Relaxed structures from a DFT study of Re on Ag's site at the top of the slip by 1/6[11-2] on (111) in Ag (Fm-3m)

They can include metastable forms and reference structures, such as a clean host or a free molecule. Learned potentials proposed many of the starting structures, and made any amorphous part.

A guest at one site (Ag107Re, net moment 2.5 μB), relaxed in r2SCAN with the slip held:
108
Lattice="8.7081 -5.0276 0 0 10.0552 0 0.7547 0.4357 21.4072" pbc="T T T"
Ag 5.805 -1.675 1.143
Ag 8.707 -1.675 1.147
Ag 1.452 0.838 1.145
Ag 4.354 0.838 1.148
Ag 7.257 0.838 1.141
Ag 2.903 3.352 1.148
Ag 5.806 3.352 1.146
Ag 8.707 3.353 1.148
Ag 1.451 5.865 1.143
Ag 4.354 5.866 1.141
Ag 7.257 5.864 1.148
Ag 2.903 8.378 1.147
Ag 8.707 -3.351 3.517
Ag 4.35 -0.836 3.523
Ag 7.255 -0.837 3.514
Ag 2.904 1.677 3.519
Ag 5.807 1.675 3.514
Ag 8.707 1.676 3.513
Ag 1.451 4.185 3.523
Ag 4.354 4.191 3.514
Ag 7.261 4.192 3.526
Ag 2.903 6.702 3.514
Ag 5.805 6.703 3.513
Ag 1.452 9.216 3.517
Ag 7.246 -2.508 5.878
Ag 2.891 0.005 5.899
Ag 5.802 0.004 5.888
Ag 8.706 -0.003 5.886
Ag 1.45 2.501 5.899
Ag 4.365 2.52 5.879
Ag 7.261 2.515 5.889
Ag 2.904 5.023 5.888
Ag 5.809 5.031 5.889
Ag 8.722 5.035 5.9
Ag 1.451 7.529 5.878
Ag 4.35 7.541 5.886
Ag 5.804 -1.679 8.257
Ag 8.716 -1.694 8.251
Re 1.463 0.845 8.259
Ag 4.33 0.833 8.257
Ag 7.253 0.84 8.255
Ag 2.887 3.334 8.257
Ag 5.8 3.349 8.259
Ag 8.725 3.376 8.258
Ag 1.447 5.866 8.257
Ag 4.354 5.862 8.255
Ag 7.286 5.868 8.258
Ag 2.891 8.395 8.251
Ag 6.561 -2.913 10.697
Ag 2.196 -0.399 10.676
Ag 5.112 -0.404 10.698
Ag 8.014 -0.399 10.689
Ag 0.752 2.101 10.676
Ag 3.651 2.108 10.688
Ag 6.562 2.112 10.697
Ag 2.206 4.629 10.698
Ag 5.11 4.627 10.697
Ag 8.013 4.626 10.697
Ag 0.758 7.138 10.697
Ag 3.662 7.14 10.689
Ag 5.111 -2.081 13.064
Ag 8.017 -2.075 13.062
Ag 0.757 0.437 13.065
Ag 3.656 0.432 13.063
Ag 6.559 0.435 13.065
Ag 5.103 2.946 13.058
Ag 8.012 2.95 13.069
Ag 2.202 2.95 13.063
Ag 0.753 5.467 13.064
Ag 3.656 5.462 13.065
Ag 6.56 5.463 13.069
Ag 2.211 7.98 13.062
Ag 8.012 -3.754 15.434
Ag 3.658 -1.241 15.437
Ag 6.559 -1.24 15.436
Ag 2.208 1.275 15.435
Ag 5.11 1.274 15.433
Ag 8.011 1.272 15.438
Ag 0.754 3.788 15.437
Ag 3.659 3.788 15.433
Ag 6.558 3.786 15.434
Ag 2.206 6.3 15.436
Ag 5.108 6.302 15.438
Ag 0.755 8.816 15.434
Ag 6.561 -2.915 17.807
Ag 2.206 -0.402 17.806
Ag 5.107 -0.401 17.808
Ag 8.01 -0.403 17.811
Ag 0.755 2.112 17.806
Ag 3.659 2.113 17.807
Ag 6.56 2.112 17.809
Ag 2.206 4.623 17.808
Ag 5.109 4.625 17.809
Ag 8.011 4.625 17.805
Ag 0.756 7.139 17.807
Ag 3.656 7.139 17.811
Ag 5.109 -2.077 20.179
Ag 8.013 -2.08 20.182
Ag 0.753 0.435 20.179
Ag 3.657 0.436 20.183
Ag 6.559 0.436 20.18
Ag 2.206 2.949 20.183
Ag 5.109 2.95 20.181
Ag 8.012 2.951 20.18
Ag 0.756 5.463 20.179
Ag 3.657 5.462 20.18
Ag 6.561 5.463 20.18
Ag 2.205 7.98 20.182

A guest at one site (Ag107Re, net moment 2.3 μB), relaxed in r2SCAN with the slip held:
108
Lattice="8.7081 -5.0276 0 0 10.0552 0 0.7547 0.4357 21.4072" pbc="T T T"
Ag 5.806 -1.678 1.143
Ag 8.707 -1.676 1.143
Ag 5.806 3.352 1.149
Ag 8.71 3.352 1.143
Ag 1.45 5.867 1.143
Ag 7.258 5.867 1.143
Ag 2.902 8.379 1.143
Ag 1.455 0.84 1.155
Ag 4.354 0.837 1.15
Ag 7.253 0.84 1.154
Ag 2.902 3.352 1.15
Ag 4.354 5.861 1.154
Ag 8.711 -3.347 3.518
Ag 4.354 -0.852 3.508
Ag 7.251 -0.838 3.517
Ag 2.914 1.683 3.534
Ag 5.795 1.683 3.534
Ag 8.705 1.681 3.518
Ag 1.439 4.197 3.508
Ag 4.355 4.177 3.534
Ag 7.27 4.197 3.507
Ag 2.9 6.699 3.517
Ag 5.808 6.698 3.518
Ag 1.457 9.217 3.518
Ag 7.257 -2.513 5.885
Ag 2.913 0.02 5.886
Ag 5.794 0.02 5.883
Ag 8.709 0 5.884
Ag 1.474 2.512 5.886
Re 4.353 2.513 5.882
Ag 7.234 2.515 5.884
Ag 2.915 5.007 5.883
Ag 5.795 5.008 5.884
Ag 8.708 5.028 5.885
Ag 1.452 7.541 5.885
Ag 4.354 7.542 5.884
Ag 4.355 0.853 8.234
Ag 2.916 3.345 8.234
Ag 5.792 3.344 8.235
Ag 5.809 -1.671 8.25
Ag 8.714 -1.68 8.255
Ag 1.435 0.829 8.267
Ag 7.27 0.83 8.262
Ag 8.703 3.345 8.252
Ag 1.457 5.866 8.25
Ag 4.353 5.881 8.262
Ag 7.249 5.864 8.252
Ag 2.902 8.387 8.255
Ag 6.557 -2.916 10.691
Ag 2.207 -0.404 10.701
Ag 5.106 -0.398 10.684
Ag 8.011 -0.406 10.694
Ag 0.753 2.114 10.701
Ag 3.655 2.11 10.688
Ag 6.563 2.117 10.689
Ag 2.209 4.621 10.684
Ag 5.115 4.626 10.689
Ag 8.014 4.627 10.687
Ag 0.753 7.136 10.691
Ag 3.654 7.141 10.694
Ag 5.108 -2.079 13.065
Ag 8.009 -2.078 13.069
Ag 0.752 0.434 13.066
Ag 3.659 0.437 13.063
Ag 6.56 0.435 13.06
Ag 2.208 2.95 13.063
Ag 8.014 2.95 13.064
Ag 5.11 2.95 13.062
Ag 0.754 5.463 13.065
Ag 3.657 5.464 13.06
Ag 6.561 5.465 13.064
Ag 2.204 7.975 13.069
Ag 8.012 -3.754 15.44
Ag 3.658 -1.239 15.435
Ag 6.558 -1.24 15.439
Ag 2.206 1.274 15.434
Ag 5.11 1.274 15.434
Ag 8.009 1.274 15.436
Ag 0.756 3.788 15.435
Ag 3.658 3.788 15.434
Ag 6.561 3.788 15.435
Ag 2.205 6.299 15.439
Ag 5.108 6.299 15.436
Ag 0.755 8.815 15.44
Ag 6.559 -2.917 17.81
Ag 2.207 -0.401 17.81
Ag 5.108 -0.4 17.811
Ag 8.011 -0.402 17.808
Ag 0.756 2.112 17.81
Ag 3.656 2.111 17.807
Ag 6.56 2.112 17.813
Ag 2.208 4.623 17.811
Ag 5.109 4.625 17.813
Ag 8.01 4.625 17.811
Ag 0.753 7.139 17.81
Ag 3.658 7.139 17.808
Ag 5.109 -2.079 20.18
Ag 8.012 -2.078 20.178
Ag 0.755 0.436 20.181
Ag 3.657 0.437 20.186
Ag 6.56 0.435 20.184
Ag 2.207 2.949 20.186
Ag 5.108 2.949 20.183
Ag 8.011 2.949 20.186
Ag 0.754 5.464 20.18
Ag 3.657 5.464 20.184
Ag 6.56 5.463 20.186
Ag 2.207 7.978 20.178

A guest at one site (Ag107Re, net moment 2.3 μB), relaxed in r2SCAN with the slip held:
108
Lattice="8.7081 -5.0276 0 0 10.0552 0 0.7547 0.4357 21.4072" pbc="T T T"
Ag 5.8 -1.676 1.147
Ag 8.695 -1.669 1.137
Ag 7.253 0.843 1.147
Ag 5.818 3.359 1.136
Ag 8.714 3.352 1.147
Ag 1.448 5.861 1.147
Ag 4.357 5.86 1.147
Ag 7.259 5.87 1.147
Ag 2.903 8.364 1.137
Ag 1.463 0.845 1.163
Ag 4.343 0.845 1.165
Ag 2.903 3.339 1.165
Ag 8.73 -3.353 3.514
Ag 4.342 -0.818 3.514
Ag 7.257 -0.838 3.514
Re 2.903 1.676 3.513
Ag 5.783 1.677 3.514
Ag 8.708 1.675 3.514
Ag 1.463 4.169 3.514
Ag 4.344 4.17 3.514
Ag 7.257 4.19 3.514
Ag 2.903 6.704 3.514
Ag 5.805 6.704 3.514
Ag 1.462 9.237 3.514
Ag 7.261 -2.519 5.881
Ag 2.902 0.013 5.862
Ag 5.818 -0.008 5.891
Ag 8.714 0 5.88
Ag 1.463 2.507 5.862
Ag 4.342 2.507 5.864
Ag 7.254 2.509 5.881
Ag 2.902 5.043 5.891
Ag 5.8 5.028 5.881
Ag 8.695 5.02 5.893
Ag 1.449 7.547 5.881
Ag 4.357 7.546 5.88
Ag 8.713 -1.677 8.243
Ag 1.451 0.838 8.249
Ag 4.354 0.837 8.249
Ag 5.8 3.348 8.243
Ag 2.902 3.352 8.249
Ag 2.904 8.385 8.243
Ag 5.808 -1.677 8.257
Ag 7.257 0.838 8.254
Ag 8.707 3.35 8.259
Ag 1.451 5.868 8.257
Ag 4.354 5.866 8.254
Ag 7.255 5.865 8.259
Ag 6.557 -2.917 10.698
Ag 2.206 -0.401 10.688
Ag 5.109 -0.402 10.693
Ag 8.01 -0.404 10.691
Ag 0.755 2.111 10.688
Ag 3.659 2.113 10.69
Ag 6.563 2.114 10.69
Ag 2.207 4.626 10.693
Ag 5.112 4.627 10.69
Ag 8.01 4.625 10.697
Ag 0.753 7.137 10.698
Ag 3.655 7.139 10.691
Ag 5.106 -2.078 13.069
Ag 8.013 -2.078 13.063
Ag 0.755 0.436 13.062
Ag 3.658 0.436 13.064
Ag 6.558 0.437 13.066
Ag 2.207 2.95 13.064
Ag 8.012 2.95 13.07
Ag 5.11 2.95 13.063
Ag 0.754 5.461 13.069
Ag 3.657 5.461 13.066
Ag 6.561 5.464 13.07
Ag 2.207 7.978 13.063
Ag 8.014 -3.753 15.439
Ag 3.657 -1.238 15.44
Ag 6.56 -1.239 15.436
Ag 2.204 1.273 15.436
Ag 5.108 1.274 15.442
Ag 8.01 1.273 15.439
Ag 0.756 3.785 15.44
Ag 3.658 3.787 15.442
Ag 6.559 3.787 15.44
Ag 2.207 6.301 15.436
Ag 5.108 6.3 15.439
Ag 0.756 8.817 15.439
Ag 6.561 -2.916 17.807
Ag 2.206 -0.401 17.815
Ag 5.109 -0.403 17.814
Ag 8.011 -0.402 17.81
Ag 0.756 2.111 17.815
Ag 3.656 2.111 17.812
Ag 6.56 2.111 17.815
Ag 2.206 4.626 17.814
Ag 5.108 4.625 17.815
Ag 8.012 4.625 17.81
Ag 0.755 7.14 17.807
Ag 3.657 7.138 17.81
Ag 5.109 -2.08 20.18
Ag 8.011 -2.078 20.18
Ag 0.758 0.438 20.192
Ag 3.658 0.435 20.188
Ag 6.556 0.438 20.191
Ag 5.109 2.95 20.186
Ag 8.013 2.949 20.18
Ag 2.206 2.951 20.188
Ag 0.753 5.465 20.18
Ag 3.657 5.459 20.191
Ag 6.561 5.465 20.18
Ag 2.205 7.977 20.18

A guest at one site (Ag107Re, net moment 2.3 μB), relaxed in r2SCAN with the slip held:
108
Lattice="8.7081 -5.0276 0 0 10.0552 0 0.7547 0.4357 21.4072" pbc="T T T"
Ag 5.806 -1.676 1.143
Ag 8.72 -1.696 1.143
Re 1.451 0.838 1.143
Ag 4.331 0.839 1.143
Ag 7.257 0.837 1.143
Ag 2.892 3.332 1.143
Ag 5.805 3.352 1.143
Ag 8.719 3.372 1.143
Ag 1.451 5.866 1.143
Ag 4.354 5.866 1.143
Ag 7.279 5.865 1.143
Ag 2.891 8.399 1.143
Ag 8.719 -3.359 3.492
Ag 4.367 -0.845 3.52
Ag 7.262 -0.838 3.511
Ag 2.89 1.669 3.494
Ag 5.803 1.671 3.51
Ag 8.705 1.682 3.51
Ag 1.451 4.205 3.52
Ag 4.349 4.19 3.51
Ag 7.244 4.182 3.521
Ag 2.906 6.708 3.511
Ag 5.809 6.698 3.51
Ag 1.451 9.23 3.492
Ag 7.261 -2.516 5.873
Ag 2.903 -0.001 5.876
Ag 5.806 0 5.885
Ag 8.708 0.002 5.884
Ag 1.451 2.515 5.876
Ag 4.35 2.512 5.872
Ag 7.256 2.512 5.885
Ag 2.903 5.028 5.885
Ag 5.803 5.027 5.885
Ag 8.708 5.028 5.878
Ag 1.452 7.546 5.873
Ag 4.356 7.54 5.884
Ag 4.352 0.838 8.249
Ag 2.902 3.35 8.249
Ag 5.806 -1.676 8.255
Ag 8.708 -1.675 8.251
Ag 1.452 0.838 8.251
Ag 7.256 0.839 8.259
Ag 5.805 3.352 8.256
Ag 8.709 3.352 8.25
Ag 1.452 5.866 8.255
Ag 4.354 5.865 8.259
Ag 7.258 5.866 8.25
Ag 2.903 8.379 8.251
Ag 6.561 -2.916 10.693
Ag 2.206 -0.402 10.692
Ag 5.106 -0.401 10.694
Ag 8.011 -0.404 10.696
Ag 0.755 2.112 10.692
Ag 3.659 2.113 10.692
Ag 6.561 2.113 10.698
Ag 2.206 4.622 10.694
Ag 5.11 4.626 10.698
Ag 8.011 4.625 10.69
Ag 0.755 7.14 10.693
Ag 3.655 7.14 10.696
Ag 5.109 -2.077 13.066
Ag 8.013 -2.08 13.069
Ag 0.753 0.435 13.065
Ag 3.657 0.437 13.071
Ag 6.559 0.436 13.068
Ag 2.207 2.949 13.071
Ag 5.108 2.949 13.07
Ag 8.013 2.951 13.068
Ag 0.755 5.463 13.066
Ag 3.657 5.462 13.068
Ag 6.562 5.464 13.068
Ag 2.205 7.98 13.069
Ag 8.013 -3.755 15.444
Ag 3.658 -1.241 15.442
Ag 6.559 -1.24 15.438
Ag 2.205 1.273 15.441
Ag 5.108 1.273 15.444
Ag 8.012 1.274 15.436
Ag 0.754 3.788 15.442
Ag 3.657 3.787 15.444
Ag 6.56 3.788 15.439
Ag 2.206 6.301 15.438
Ag 5.109 6.302 15.436
Ag 0.755 8.817 15.444
Ag 6.559 -2.916 17.809
Ag 2.207 -0.403 17.817
Ag 5.105 -0.4 17.82
Ag 8.01 -0.401 17.809
Ag 0.754 2.112 17.817
Ag 3.657 2.112 17.816
Ag 6.562 2.111 17.809
Ag 2.206 4.621 17.82
Ag 5.11 4.627 17.809
Ag 8.015 4.628 17.821
Ag 0.754 7.139 17.809
Ag 3.658 7.137 17.809
Ag 5.103 -2.078 20.183
Ag 7.999 -2.071 20.173
Ag 0.767 0.443 20.2
Ag 3.646 0.443 20.201
Ag 6.556 0.441 20.184
Ag 2.207 2.936 20.201
Ag 8.017 2.949 20.184
Ag 5.122 2.957 20.173
Ag 0.752 5.458 20.183
Ag 3.66 5.458 20.184
Ag 6.563 5.468 20.184
Ag 2.206 7.962 20.173

A guest at one site (Ag107Re, net moment 2.3 μB), relaxed in r2SCAN with the slip held:
108
Lattice="8.7081 -5.0276 0 0 10.0552 0 0.7547 0.4357 21.4072" pbc="T T T"
Ag 5.811 -1.676 1.139
Ag 8.708 -1.661 1.149
Ag 1.439 0.831 1.123
Ag 4.351 0.833 1.139
Ag 7.254 0.844 1.139
Ag 2.897 3.352 1.139
Ag 8.708 3.365 1.121
Ag 1.454 5.87 1.139
Ag 4.358 5.861 1.139
Ag 7.268 5.859 1.121
Ag 2.916 8.372 1.149
Ag 5.793 3.344 1.15
Ag 8.707 -3.351 3.506
Ag 4.355 -0.838 3.514
Ag 7.256 -0.836 3.514
Ag 2.899 1.674 3.501
Ag 5.805 1.674 3.514
Ag 8.708 1.681 3.503
Ag 1.452 4.19 3.514
Ag 4.352 4.19 3.514
Ag 7.257 4.19 3.507
Ag 2.904 6.702 3.514
Ag 5.81 6.701 3.503
Ag 1.452 9.216 3.506
Ag 7.257 -2.513 5.88
Ag 2.902 0.001 5.878
Ag 5.805 -0.001 5.886
Ag 8.708 0.001 5.884
Ag 1.452 2.512 5.878
Ag 4.354 2.514 5.883
Ag 7.257 2.514 5.879
Ag 2.902 5.027 5.886
Ag 5.806 5.027 5.879
Ag 8.709 5.028 5.881
Ag 1.452 7.541 5.88
Ag 4.355 7.541 5.884
Ag 5.806 -1.677 8.258
Ag 8.709 -1.678 8.254
Ag 1.453 0.839 8.257
Ag 4.353 0.838 8.256
Ag 7.257 0.838 8.255
Ag 2.902 3.35 8.256
Ag 5.807 3.352 8.254
Ag 8.708 3.352 8.252
Ag 1.45 5.866 8.258
Ag 4.355 5.865 8.255
Ag 7.257 5.865 8.252
Ag 2.901 8.382 8.254
Ag 6.562 -2.918 10.698
Ag 2.206 -0.402 10.7
Ag 5.108 -0.402 10.697
Ag 8.012 -0.403 10.694
Ag 0.755 2.111 10.7
Ag 3.656 2.111 10.698
Ag 6.561 2.113 10.696
Ag 2.206 4.625 10.697
Ag 5.11 4.625 10.696
Ag 8.009 4.624 10.695
Ag 0.754 7.142 10.698
Ag 3.657 7.14 10.694
Ag 5.108 -2.078 13.068
Ag 8.011 -2.078 13.072
Ag 0.754 0.435 13.071
Ag 3.657 0.436 13.073
Ag 6.561 0.436 13.065
Ag 2.206 2.949 13.073
Ag 5.109 2.95 13.069
Ag 8.011 2.951 13.074
Ag 0.755 5.462 13.068
Ag 3.658 5.464 13.065
Ag 6.561 5.462 13.074
Ag 2.206 7.977 13.072
Ag 8.011 -3.753 15.446
Ag 3.653 -1.238 15.449
Ag 6.559 -1.239 15.438
Ag 2.206 1.274 15.444
Ag 5.111 1.274 15.438
Ag 8.011 1.273 15.437
Ag 0.755 3.783 15.449
Ag 3.658 3.789 15.438
Ag 2.206 6.299 15.438
Ag 5.108 6.301 15.437
Ag 0.755 8.814 15.446
Ag 6.564 3.79 15.45
Ag 6.547 -2.909 17.803
Ag 2.195 -0.395 17.83
Ag 5.105 -0.397 17.813
Ag 8.009 -0.407 17.812
Ag 0.755 2.098 17.83
Ag 3.67 2.119 17.801
Ag 6.566 2.111 17.813
Ag 2.209 4.62 17.813
Ag 5.111 4.631 17.813
Ag 8.024 4.632 17.829
Ag 0.755 7.124 17.803
Ag 3.652 7.139 17.812
Ag 5.109 -2.078 20.18
Ag 8.023 -2.098 20.18
Re 0.755 0.436 20.18
Ag 3.635 0.437 20.18
Ag 6.56 0.435 20.18
Ag 2.195 2.93 20.18
Ag 5.109 2.95 20.18
Ag 8.022 2.969 20.179
Ag 0.755 5.463 20.18
Ag 3.657 5.464 20.18
Ag 6.583 5.463 20.179
Ag 2.194 7.997 20.18
